Relaxed structures from a DFT study of an O vacancy holding one H in amorphous In-Ga-Zn oxide (In:Ga:Zn = 5:1:3)

They can include metastable forms and reference structures, such as a clean host or a free molecule. Learned potentials proposed many of the starting structures, and made any amorphous part.

A periodic cell (Ga8HIn40O95Zn24, charge +1), relaxed in r2SCAN:
168
Lattice="12.8931 0 0 0 12.8931 0 0 0 12.8931" pbc="T T T"
In 9.786 8.409 0.048
In 5.632 10.241 0.142
In 6.366 6.828 0.333
O 11.439 1.384 0.354
Zn 2.648 5.601 0.519
O 8.783 12.559 0.574
Zn 0.215 4.055 0.662
O 4.233 6.859 0.734
O 4.738 12.032 0.67
O 1.967 12.247 0.782
O 1.351 2.452 0.896
O 5.916 1.984 1.063
O 8.233 7.232 1.132
O 0.12 9.153 1.099
Zn 7.901 1.375 1.236
O 6.953 4.798 1.228
In 3.428 2.402 1.299
O 9.326 2.773 1.301
In 9.132 4.957 1.317
O 0.907 5.71 1.505
O 7.184 10.146 1.533
Zn 0.922 7.607 1.831
O 4.498 9.572 1.843
O 10.537 6.371 1.965
O 9.938 9.364 2.004
In 8.817 11.258 2.212
In 3.593 11.867 2.342
In 11.012 1.764 2.411
O 12.194 3.652 2.449
Ga 4.184 7.804 2.376
Zn 11.79 9.466 2.556
O 3.723 1.026 2.859
O 2.658 3.74 2.854
O 2.462 7.757 2.985
O 0.008 0.916 3.127
O 7.344 0.928 3.1
Zn 5.556 1.561 3.124
In 12.087 5.676 3.12
O 5.426 6.607 3.097
In 9.09 7.572 3.119
O 9.964 12.829 3.204
In 6.643 4.955 3.292
In 0.983 2.709 3.382
In 6.18 9.851 3.355
O 8.67 5.302 3.484
O 12.511 7.737 3.461
O 2.271 11.174 3.846
O 5.473 3.39 3.951
O 5.175 11.645 3.956
O 11.916 10.658 4.144
Zn 3.732 4.323 4.228
O 8.089 10.841 4.197
Ga 8.619 1.417 4.287
O 10.219 2.377 4.288
O 7.31 8.178 4.282
O 4.602 8.755 4.307
Zn 2.767 9.36 4.284
In 0.467 12.265 4.426
Zn 2.04 6.799 4.648
H 1.026 5.543 4.731
Ga 5.461 7.217 4.965
O 10.061 8.194 4.979
In 9.513 4.21 5.081
O 11.387 5.168 5.076
In 10.219 11.881 5.084
O 3.784 6.094 5.25
Zn 6.726 12.163 5.244
In 12.205 8.694 5.314
O 7.877 2.882 5.407
O 6.533 5.599 5.447
In 3.658 12.093 5.43
O 1.494 8.481 5.499
O 0.749 3.03 5.578
O 8.453 0.207 5.702
O 1.928 0.304 5.705
In 8.288 9.327 5.796
O 11.914 12.887 5.978
O 3.723 3.517 6.094
In 5.957 3.586 6.079
O 5.215 0.336 6.186
Zn 2.385 2.092 6.383
Zn 10.149 6.833 6.424
In 0.149 5.22 6.505
In 12.103 2.05 6.613
O 3.617 10.324 6.589
O 5.723 7.945 6.737
O 6.74 10.667 6.736
O 9.562 10.772 6.754
Ga 3.58 5.223 6.906
O 9.118 5.246 6.931
O 12.579 10.071 6.875
Zn 8.26 1.654 7.043
O 12.021 7.104 6.966
In 7.177 6.423 7.301
In 1.721 9.53 7.266
Ga 5.233 9.662 7.253
O 10.17 2.207 7.4
O 8.672 7.982 7.439
O 1.973 5.729 7.552
Zn 12.711 12.041 7.639
O 6.379 2.368 7.695
O 5.231 5.12 7.75
Ga 4.997 1.091 7.84
Zn 10.92 10.146 7.932
O 12.224 3.977 7.985
Zn 8.072 11.639 7.959
O 3.216 1.534 8.111
O 0.037 1.188 8.415
In 10.061 4.039 8.532
O 1.46 11.322 8.515
O 8.428 0.556 8.707
Zn 11.66 7.272 8.869
O 2.19 8.416 8.92
O 4.987 9.811 9.123
O 11.34 11.738 9.087
In 1.931 0.356 9.232
In 10.524 0.768 9.206
O 6.945 6.852 9.346
O 5.701 0.43 9.38
O 8.109 3.962 9.444
O 10.818 8.93 9.389
In 8.729 8.626 9.486
In 2.084 6.339 9.647
O 8.056 10.571 9.594
O 10.384 5.813 9.716
In 7.074 2.066 9.774
In 5.426 5.213 9.814
In 0.13 3.193 9.898
Zn 5.361 11.548 9.932
O 2.042 4.198 9.964
Zn 5.532 8.171 9.991
O 10.883 2.68 10.131
O 0.041 6.594 10.114
In 2.435 10.077 10.093
O 4.092 6.749 10.251
O 3.296 12 10.356
O 5.25 3.249 10.503
In 8.407 5.679 10.694
Zn 11.581 10.514 10.683
O 1.337 1.611 10.876
In 3.195 2.92 11.072
O 0.411 9.531 11.057
O 9.809 0.38 11.152
O 8.667 7.688 11.313
Ga 11.328 5.593 11.374
In 8.451 11.672 11.366
O 6.521 5.438 11.638
Ga 0.246 7.759 11.6
O 6.388 11.79 11.633
O 7.637 2.199 11.825
O 12.478 4.22 11.755
O 5.695 8.469 11.945
In 9.86 2.449 12.042
O 1.89 7.003 12.015
O 10.061 10.384 12.02
Zn 3.631 7.946 12.07
O 3.031 9.847 12.103
O 9.717 4.733 12.157
O 12.539 11.935 12.163
Zn 3.317 12.377 12.219
O 3.876 1.371 12.279
O 11.484 7.244 12.256
Zn 5.738 0.544 12.608
In 6.068 3.582 12.59
Zn 10.725 12.427 12.737
In 0.564 0.845 12.795
O 3.783 4.066 12.869
In 1.077 10.519 12.883

A periodic cell (Ga8HIn40O95Zn24, charge +1), relaxed in HSE06:
168
Lattice="12.8931 0 0 0 12.8931 0 0 0 12.8931" pbc="T T T"
O 3.784 4.05 0.007
In 9.76 8.406 0.03
In 1.035 10.531 0.017
In 5.67 10.228 0.159
O 11.432 1.396 0.349
In 6.364 6.818 0.298
Zn 2.647 5.611 0.508
O 8.789 12.54 0.581
Zn 0.195 4.064 0.673
O 4.249 6.849 0.736
O 4.708 11.981 0.653
O 1.323 2.464 0.837
O 1.938 12.259 0.777
O 5.996 1.954 1.017
O 8.216 7.241 1.112
O 0.126 9.159 1.133
Zn 7.939 1.36 1.246
O 6.944 4.803 1.228
In 3.352 2.407 1.301
O 9.337 2.783 1.277
In 9.114 4.952 1.313
O 0.903 5.708 1.518
O 7.197 10.158 1.546
O 4.544 9.526 1.836
Zn 0.924 7.605 1.855
O 10.511 6.353 1.977
O 9.935 9.351 1.993
In 8.828 11.249 2.222
In 3.596 11.896 2.338
In 11.008 1.759 2.402
Ga 4.196 7.785 2.379
O 12.181 3.659 2.464
Zn 11.779 9.457 2.576
O 3.767 1.039 2.8
O 2.616 3.692 2.899
O 2.477 7.752 2.99
O 0.005 0.942 3.144
O 7.357 0.936 3.109
Zn 5.583 1.61 3.066
In 12.066 5.681 3.124
O 5.403 6.588 3.133
In 9.082 7.577 3.103
O 10.003 12.793 3.183
In 6.643 4.976 3.294
In 6.18 9.841 3.354
In 0.922 2.744 3.455
O 8.658 5.299 3.483
O 12.513 7.722 3.485
O 2.28 11.181 3.815
O 5.159 11.632 3.937
O 5.493 3.408 3.951
O 10.179 2.396 4.237
Zn 3.736 4.303 4.23
O 11.944 10.662 4.157
O 8.065 10.846 4.184
Ga 8.595 1.452 4.305
O 7.334 8.184 4.26
O 4.61 8.755 4.315
Zn 2.773 9.365 4.257
In 0.484 12.276 4.407
Zn 2.042 6.817 4.667
H 1.023 5.539 4.778
Ga 5.428 7.206 4.985
O 10.073 8.197 4.966
In 9.518 4.222 5.073
O 11.403 5.138 5.072
In 10.251 11.917 5.079
Zn 6.743 12.152 5.228
O 3.771 6.08 5.264
In 12.219 8.702 5.324
O 7.886 2.901 5.431
In 3.678 12.072 5.426
O 6.529 5.602 5.466
O 1.505 8.507 5.502
O 0.746 3.019 5.616
O 8.477 0.218 5.691
O 1.966 0.299 5.652
In 8.309 9.335 5.766
O 11.944 0.006 5.97
O 3.74 3.506 6.095
In 5.964 3.601 6.088
O 5.231 0.293 6.198
Zn 2.409 2.071 6.375
Zn 10.143 6.85 6.421
In 0.14 5.223 6.525
O 3.633 10.328 6.598
In 12.134 2.039 6.668
O 5.719 7.938 6.734
O 6.766 10.651 6.716
O 9.583 10.777 6.712
Ga 3.574 5.203 6.912
O 9.136 5.251 6.922
O 12.599 10.059 6.888
Zn 8.279 1.659 7.043
O 12.017 7.097 6.963
Ga 5.258 9.664 7.246
In 7.178 6.436 7.297
In 1.747 9.54 7.268
O 10.198 2.208 7.411
O 8.657 7.995 7.43
O 1.975 5.708 7.571
Zn 12.713 12.044 7.648
O 6.373 2.363 7.686
Ga 5.014 1.071 7.836
O 5.218 5.109 7.759
Zn 10.925 10.156 7.916
Zn 8.092 11.631 7.945
O 12.241 3.975 8.011
O 3.232 1.497 8.094
O 0.068 1.166 8.417
In 10.078 4.039 8.528
O 1.462 11.329 8.518
O 8.43 0.564 8.694
Zn 11.667 7.273 8.875
O 2.194 8.443 8.932
O 5.06 9.812 9.103
O 11.324 11.751 9.08
In 1.947 0.361 9.231
In 10.503 0.766 9.221
O 6.933 6.828 9.333
O 5.71 0.434 9.387
O 8.131 3.962 9.413
O 10.808 8.931 9.363
In 8.734 8.636 9.473
In 2.087 6.346 9.647
O 8.104 10.581 9.587
O 10.393 5.803 9.718
In 7.073 2.079 9.757
In 5.413 5.212 9.814
In 0.134 3.212 9.932
Zn 5.339 11.55 9.943
O 2.039 4.206 10.013
Zn 5.509 8.163 9.986
O 10.896 2.665 10.135
O 0.063 6.619 10.113
In 2.339 10.093 10.121
O 4.082 6.736 10.248
O 3.279 11.984 10.357
O 5.238 3.259 10.516
In 8.399 5.67 10.665
Zn 11.54 10.506 10.676
O 1.34 1.611 10.864
In 3.195 2.925 11.105
O 0.368 9.536 11.081
O 9.787 0.377 11.152
O 8.668 7.676 11.279
Ga 11.294 5.6 11.389
In 8.447 11.669 11.365
O 6.527 5.424 11.626
Ga 0.24 7.756 11.607
O 6.394 11.77 11.643
O 7.671 2.254 11.767
O 12.454 4.242 11.759
O 5.677 8.472 11.947
In 9.853 2.461 12.029
O 1.884 7.021 12.039
O 10.028 10.364 12.01
Zn 3.615 7.98 12.106
O 2.957 9.857 12.108
O 9.694 4.749 12.155
O 12.518 11.941 12.178
Zn 3.289 12.364 12.221
O 3.856 1.366 12.3
O 11.471 7.252 12.254
Zn 5.703 0.512 12.621
In 6.091 3.568 12.584
Zn 10.709 12.447 12.741
In 0.545 0.848 12.774

A periodic cell (Ga8HIn40O95Zn24, charge +1), relaxed in r2SCAN:
168
Lattice="12.8931 0 0 0 12.8931 0 0 0 12.8931" pbc="T T T"
In 9.735 8.45 0.047
In 1.083 10.528 0.01
O 3.884 3.967 0.05
In 5.584 10.213 0.176
O 11.45 1.441 0.356
In 6.298 6.767 0.483
Zn 0.215 4.045 0.618
O 8.769 12.568 0.606
O 4.75 12.033 0.725
O 1.986 12.267 0.787
O 1.414 2.457 0.916
O 4.1 6.771 0.852
O 5.911 1.934 1.087
Zn 2.864 5.224 1.204
O 8.247 7.202 1.15
O 0.218 9.208 1.247
Zn 7.902 1.389 1.273
In 3.518 2.229 1.26
O 9.321 2.786 1.321
O 6.958 4.763 1.272
Zn 1.157 7.519 1.256
In 9.159 4.981 1.361
O 0.927 5.632 1.582
O 7.151 10.122 1.562
O 4.421 9.559 1.87
O 10.598 6.367 2.045
O 9.925 9.389 2.016
In 8.768 11.272 2.251
In 11.029 1.774 2.427
O 12.214 3.624 2.417
In 3.573 11.814 2.374
Ga 4.082 7.805 2.464
Zn 11.774 9.594 2.536
O 2.772 3.807 2.741
O 3.7 0.995 2.926
O 2.291 7.698 2.985
O 0.048 0.902 3.086
O 7.344 0.898 3.132
In 12.201 5.659 3.135
O 5.465 6.631 3.052
In 9.091 7.572 3.134
Zn 5.554 1.517 3.185
O 9.957 12.835 3.228
In 1.046 2.712 3.288
In 6.632 4.932 3.328
H 0.539 8.02 3.389
In 6.144 9.823 3.379
O 8.649 5.329 3.5
O 12.477 7.861 3.523
O 2.253 11.148 3.885
O 5.474 3.355 3.976
O 5.157 11.611 3.983
O 11.9 10.691 4.19
O 8.041 10.844 4.224
Ga 8.635 1.411 4.298
O 10.229 2.384 4.297
Zn 3.726 4.271 4.266
O 7.281 8.183 4.316
O 4.519 8.693 4.285
Zn 2.681 9.312 4.314
In 0.48 12.301 4.451
Zn 1.927 6.65 4.72
O 11.348 5.225 5.05
Ga 5.465 7.208 4.967
O 10.039 8.218 4.984
In 9.513 4.221 5.078
In 10.243 11.921 5.129
O 3.777 6.078 5.224
Zn 6.733 12.156 5.262
O 7.887 2.886 5.402
In 12.119 8.783 5.433
O 0.813 2.993 5.475
O 6.51 5.593 5.462
O 1.421 8.463 5.526
In 3.665 12.059 5.468
O 8.466 0.214 5.729
O 1.942 0.263 5.766
In 8.277 9.341 5.823
O 11.931 0.056 5.997
O 3.744 3.511 6.114
In 5.971 3.578 6.099
O 5.23 0.333 6.187
Zn 2.391 2.077 6.392
In 0.218 5.31 6.377
Zn 10.12 6.82 6.41
In 12.138 2.134 6.6
O 3.635 10.295 6.626
O 5.705 7.937 6.74
O 6.736 10.665 6.779
O 9.576 10.778 6.774
Ga 3.616 5.233 6.907
O 9.086 5.252 6.941
O 12.589 10.16 6.932
Zn 8.293 1.683 7.05
O 11.964 7.17 6.966
In 7.148 6.42 7.342
In 1.718 9.553 7.28
Ga 5.244 9.64 7.311
O 10.197 2.244 7.412
O 8.642 7.985 7.463
O 2.035 5.75 7.578
O 6.405 2.37 7.705
Zn 12.761 12.126 7.652
Ga 5.028 1.085 7.847
O 5.244 5.129 7.793
O 12.258 4.057 7.908
Zn 10.933 10.222 7.999
Zn 8.071 11.675 7.968
O 3.257 1.55 8.117
O 0.116 1.288 8.406
In 10.087 4.087 8.532
O 1.494 11.366 8.526
O 8.441 0.589 8.715
Zn 11.614 7.28 8.854
O 2.186 8.445 8.939
O 11.376 11.828 9.106
In 10.514 0.827 9.217
O 5.008 9.782 9.182
In 1.978 0.389 9.255
O 5.749 0.421 9.38
O 6.888 6.85 9.39
O 10.829 8.968 9.42
O 8.146 3.978 9.485
In 8.744 8.668 9.488
In 2.08 6.35 9.596
O 8.07 10.612 9.603
O 10.381 5.851 9.743
In 7.082 2.098 9.783
In 0.152 3.213 9.855
In 5.377 5.245 9.876
Zn 5.384 11.548 9.942
O 2.053 4.218 9.999
O 10.905 2.722 10.132
O 0.063 6.648 10.081
Zn 5.527 8.167 10.116
In 2.472 10.102 10.103
O 3.347 12.013 10.347
O 4.013 6.757 10.374
O 5.253 3.263 10.511
In 8.376 5.711 10.728
Zn 11.569 10.652 10.725
O 1.347 1.627 10.906
O 0.391 9.677 11.018
In 3.204 2.933 11.108
O 9.808 0.414 11.174
O 8.629 7.732 11.309
Ga 11.312 5.627 11.404
In 8.449 11.701 11.382
Ga 0.141 7.903 11.452
O 12.488 4.266 11.731
O 6.499 5.454 11.699
O 6.385 11.744 11.663
O 7.637 2.197 11.842
O 10.044 10.415 12.033
In 9.862 2.487 12.052
O 5.624 8.387 12.076
O 3.063 9.892 12.118
O 3.912 1.314 12.225
O 9.717 4.768 12.189
O 11.449 7.315 12.229
Zn 3.554 7.869 12.159
Zn 3.345 12.311 12.229
O 1.683 7.332 12.253
O 12.502 11.952 12.259
Zn 5.769 0.506 12.609
In 6.09 3.561 12.614
In 0.57 0.856 12.819
Zn 10.697 12.484 12.797

A periodic cell (Ga8HIn40O95Zn24, charge +1), relaxed in HSE06:
168
Lattice="12.8931 0 0 0 12.8931 0 0 0 12.8931" pbc="T T T"
In 9.713 8.444 0.029
In 1.042 10.538 0.042
O 3.884 3.947 0.071
In 5.616 10.202 0.194
O 11.446 1.455 0.354
In 6.298 6.759 0.439
Zn 0.204 4.055 0.624
O 8.772 12.553 0.615
O 4.728 11.993 0.709
O 1.963 12.275 0.783
O 1.392 2.459 0.899
O 4.12 6.758 0.861
O 5.948 1.92 1.05
O 8.231 7.21 1.131
In 3.471 2.223 1.25
Zn 2.862 5.22 1.222
Zn 7.923 1.384 1.273
O 9.325 2.799 1.293
O 6.941 4.777 1.267
Zn 1.153 7.524 1.288
O 0.211 9.215 1.277
In 9.137 4.981 1.352
O 0.916 5.63 1.608
O 7.159 10.131 1.574
O 4.456 9.527 1.866
O 9.919 9.378 2.004
O 10.572 6.352 2.054
In 8.774 11.265 2.26
In 11.027 1.775 2.419
O 12.203 3.628 2.428
In 3.584 11.832 2.373
Ga 4.094 7.794 2.471
Zn 11.759 9.586 2.564
O 2.749 3.784 2.762
O 3.735 0.999 2.881
O 2.304 7.695 2.994
O 0.045 0.92 3.097
O 7.352 0.912 3.13
Zn 5.573 1.563 3.14
In 12.173 5.657 3.143
O 5.435 6.614 3.097
In 9.083 7.577 3.12
O 9.977 12.814 3.22
In 1.013 2.735 3.311
In 6.625 4.954 3.325
H 0.538 8.005 3.411
In 6.147 9.813 3.381
O 8.63 5.325 3.489
O 12.48 7.851 3.546
O 2.261 11.156 3.854
O 5.491 3.375 3.978
O 5.147 11.596 3.969
O 10.188 2.405 4.245
O 11.923 10.702 4.205
O 8.021 10.843 4.21
Ga 8.622 1.424 4.302
Zn 3.73 4.262 4.271
O 7.304 8.186 4.297
O 4.526 8.697 4.291
Zn 2.681 9.317 4.286
In 0.499 12.314 4.44
Zn 1.924 6.66 4.749
O 11.323 5.222 5.044
Ga 5.435 7.197 4.985
O 10.051 8.226 4.97
In 9.498 4.229 5.064
In 10.278 11.952 5.128
O 3.771 6.066 5.243
Zn 6.748 12.143 5.255
O 7.89 2.892 5.42
In 12.136 8.79 5.449
O 0.815 2.948 5.478
O 6.513 5.594 5.478
O 1.433 8.498 5.532
In 3.688 12.034 5.466
O 1.977 0.239 5.735
O 8.489 0.219 5.717
In 8.3 9.345 5.799
O 11.959 0.07 5.994
O 3.76 3.498 6.114
In 5.979 3.593 6.106
O 5.246 0.29 6.201
Zn 2.409 2.051 6.383
In 0.212 5.326 6.368
Zn 10.124 6.82 6.388
In 12.171 2.135 6.643
O 3.654 10.301 6.644
O 5.708 7.932 6.735
O 9.598 10.783 6.738
O 6.765 10.648 6.761
Ga 3.613 5.211 6.915
O 9.092 5.253 6.934
O 12.61 10.156 6.944
Zn 8.31 1.688 7.044
O 11.956 7.176 6.966
In 7.153 6.433 7.336
In 1.742 9.568 7.287
Ga 5.271 9.64 7.307
O 10.226 2.239 7.421
O 8.632 7.998 7.459
O 2.047 5.737 7.603
O 6.399 2.369 7.698
Zn 12.764 12.138 7.663
Ga 5.044 1.069 7.844
O 5.237 5.12 7.799
O 12.27 4.061 7.908
Zn 10.944 10.241 7.988
Zn 8.091 11.666 7.955
O 3.273 1.517 8.103
O 0.165 1.299 8.407
In 10.105 4.088 8.52
O 1.488 11.378 8.541
O 8.437 0.599 8.701
Zn 11.629 7.286 8.861
O 2.192 8.474 8.953
O 11.366 11.852 9.104
In 10.483 0.829 9.23
O 5.09 9.781 9.164
In 1.998 0.395 9.259
O 5.753 0.429 9.39
O 6.876 6.819 9.378
O 10.829 8.977 9.4
O 8.175 3.969 9.465
In 8.759 8.681 9.475
In 2.084 6.354 9.592
O 8.125 10.625 9.597
O 10.392 5.839 9.739
In 7.078 2.111 9.768
In 0.157 3.214 9.869
In 5.367 5.246 9.871
O 2.044 4.217 10.035
Zn 5.364 11.55 9.952
O 10.918 2.708 10.133
O 0.088 6.674 10.085
Zn 5.513 8.158 10.109
In 2.376 10.119 10.136
O 3.334 11.992 10.347
O 4.004 6.747 10.376
O 5.239 3.276 10.52
In 8.372 5.701 10.697
Zn 11.537 10.646 10.721
O 1.351 1.62 10.905
In 3.202 2.938 11.128
O 0.351 9.674 11.052
O 9.781 0.416 11.177
O 8.632 7.72 11.273
Ga 11.287 5.625 11.411
In 8.445 11.696 11.387
Ga 0.139 7.893 11.48
O 12.47 4.277 11.731
O 6.506 5.44 11.683
O 6.39 11.726 11.672
O 7.654 2.24 11.801
In 9.852 2.501 12.039
O 10.014 10.395 12.024
O 5.609 8.393 12.077
O 2.992 9.9 12.125
O 3.889 1.306 12.234
O 9.695 4.778 12.183
O 11.431 7.313 12.226
Zn 3.539 7.884 12.182
Zn 3.321 12.289 12.231
O 1.673 7.338 12.291
O 12.484 11.96 12.277
Zn 5.736 0.484 12.613
In 6.097 3.555 12.608
In 0.557 0.86 12.809
Zn 10.684 12.507 12.798

A periodic cell (Ga8HIn40O95Zn24, charge +1), relaxed in r2SCAN:
168
Lattice="12.8931 0 0 0 12.8931 0 0 0 12.8931" pbc="T T T"
In 9.786 8.444 0.044
In 1.063 10.521 0.073
Zn 2.757 5.626 0.199
In 5.651 10.275 0.207
In 6.442 6.882 0.28
O 11.467 1.441 0.367
O 8.795 12.557 0.595
Zn 0.223 4.053 0.693
O 4.302 6.85 0.668
O 4.747 12.067 0.754
O 1.979 12.267 0.806
O 1.387 2.436 1.006
O 5.798 2.034 1.078
O 8.291 7.229 1.14
O 0.194 9.034 1.113
Zn 7.896 1.388 1.209
In 3.491 2.384 1.177
O 6.951 4.84 1.242
O 9.327 2.786 1.298
In 9.143 4.967 1.347
O 1.241 5.574 1.477
O 7.202 10.134 1.572
Zn 0.95 7.457 1.889
O 4.531 9.493 1.869
O 9.97 9.364 2.011
O 10.582 6.312 2.056
In 8.831 11.248 2.236
Ga 4.154 7.735 2.318
In 11.012 1.788 2.427
H 2.071 4.702 2.384
In 3.552 12.001 2.403
O 12.271 3.671 2.506
Zn 11.829 9.4 2.556
O 3.609 1.193 2.896
O 2.597 3.943 2.863
O 12.881 0.834 3.096
O 7.301 0.987 3.059
Zn 5.519 1.64 3.147
In 9.099 7.573 3.141
O 2.483 7.682 3.053
O 5.328 6.606 3.178
O 9.924 12.859 3.227
In 6.612 5.004 3.306
In 12.025 5.625 3.344
In 1.038 2.576 3.362
In 6.153 9.855 3.387
O 8.636 5.318 3.505
O 12.546 7.693 3.493
O 2.27 11.166 3.855
O 5.151 11.713 3.947
O 5.397 3.455 3.95
O 11.901 10.642 4.135
Zn 2.76 9.316 4.248
O 8.071 10.857 4.215
Ga 8.601 1.4 4.253
O 10.168 2.415 4.261
Zn 3.723 4.454 4.292
O 7.313 8.178 4.282
O 4.619 8.864 4.456
In 0.46 12.233 4.467
Zn 1.846 6.736 4.742
Ga 5.381 7.251 5.023
O 10.067 8.19 4.989
In 9.407 4.199 5.127
In 10.213 11.899 5.104
O 11.251 5.165 5.232
O 3.708 6.162 5.333
In 12.189 8.72 5.343
Zn 6.71 12.17 5.273
O 7.809 2.858 5.395
O 0.803 2.951 5.499
O 6.485 5.613 5.46
O 1.471 8.535 5.506
In 3.662 12.043 5.484
O 8.437 0.223 5.697
O 1.94 0.271 5.748
In 8.291 9.329 5.799
O 11.903 0.026 5.977
O 3.701 3.55 6.116
In 5.924 3.599 6.103
O 5.195 0.342 6.224
Zn 2.407 2.076 6.404
Zn 10.156 6.8 6.435
In 0.237 5.315 6.458
In 12.128 2.106 6.61
O 3.612 10.359 6.714
O 6.74 10.676 6.746
O 5.714 7.94 6.797
O 9.562 10.781 6.767
O 12.571 10.127 6.882
Zn 8.259 1.666 7.041
O 9.048 5.249 6.987
Ga 3.577 5.252 6.973
O 12 7.171 6.999
In 7.177 6.437 7.306
In 1.706 9.549 7.29
Ga 5.241 9.666 7.284
O 10.18 2.235 7.388
O 8.674 8.002 7.451
Zn 12.695 12.08 7.645
O 6.388 2.377 7.715
O 2.014 5.755 7.689
O 5.246 5.116 7.777
Ga 5.01 1.101 7.879
O 12.285 4.015 7.948
Zn 10.924 10.163 7.955
Zn 8.079 11.645 7.97
O 3.232 1.586 8.187
O 0.05 1.211 8.408
In 10.11 4.059 8.524
O 1.416 11.337 8.56
O 8.445 0.569 8.708
Zn 11.676 7.3 8.894
O 2.162 8.452 8.963
O 11.334 11.767 9.112
In 1.921 0.358 9.245
In 10.535 0.8 9.211
O 5.035 9.815 9.152
O 5.721 0.434 9.415
O 6.968 6.84 9.36
O 10.823 8.959 9.426
O 8.2 3.9 9.519
In 8.734 8.648 9.492
O 8.063 10.597 9.617
O 10.408 5.825 9.73
In 2.092 6.39 9.714
In 7.109 2.059 9.796
In 5.431 5.24 9.833
In 0.157 3.228 9.903
Zn 5.581 8.185 10
Zn 5.376 11.547 9.952
O 10.931 2.704 10.132
O 2.053 4.231 10.051
In 2.395 10.11 10.127
O 0.023 6.62 10.182
O 4.125 6.784 10.301
O 3.31 12.004 10.351
O 5.311 3.255 10.483
In 8.441 5.679 10.683
Zn 11.575 10.548 10.703
O 1.331 1.617 10.897
In 3.263 2.849 10.944
O 0.402 9.576 11.111
O 9.81 0.425 11.169
O 8.661 7.698 11.323
Ga 11.358 5.618 11.389
In 8.457 11.7 11.383
O 6.559 5.447 11.635
Ga 0.231 7.81 11.652
O 6.386 11.8 11.675
O 12.495 4.236 11.797
O 7.609 2.154 11.902
In 9.886 2.492 12.044
O 1.927 7.092 11.971
O 5.738 8.534 11.952
O 10.058 10.406 12.031
Zn 3.69 8.043 12.069
O 3.033 9.92 12.145
O 3.875 1.315 12.205
O 9.736 4.751 12.178
Zn 3.344 12.292 12.236
O 11.486 7.251 12.32
O 12.526 11.941 12.255
Zn 5.739 0.564 12.602
In 6.097 3.614 12.596
In 0.581 0.86 12.821
O 3.825 4.032 12.77
Zn 10.72 12.477 12.77
